Relaxed crystal structures

Ti4InC2 (Cmcm), relaxed in r2SCAN:
{"group": "Cmcm", "cell": {"a": 3.188, "b": 10.776, "c": 11.313}, "sites": [["Ti", "4a", 0, 0, 0], ["Ti", "4c", 0, 0.403, 0.25], ["Ti", "8f", 0, 0.2536, 0.5989], ["In", "4c", 0, 0.1084, 0.25], ["C", "8f", 0, 0.366, 0.0581]]}

Zr4InC2 (Cmcm), relaxed in r2SCAN:
{"group": "Cmcm", "cell": {"a": 3.457, "b": 11.582, "c": 12.176}, "sites": [["Zr", "4a", 0, 0, 0], ["Zr", "4c", 0, 0.4121, 0.25], ["Zr", "8f", 0, 0.258, 0.6019], ["In", "4c", 0, 0.1096, 0.25], ["C", "8f", 0, 0.3643, 0.0594]]}

Ti4AlC2 (Cmcm), relaxed in r2SCAN:
{"group": "Cmcm", "cell": {"a": 3.155, "b": 10.538, "c": 11.121}, "sites": [["Ti", "4a", 0, 0, 0], ["Ti", "4c", 0, 0.4117, 0.25], ["Ti", "8f", 0, 0.2581, 0.6024], ["Al", "4c", 0, 0.1104, 0.25], ["C", "8f", 0, 0.3651, 0.0591]]}
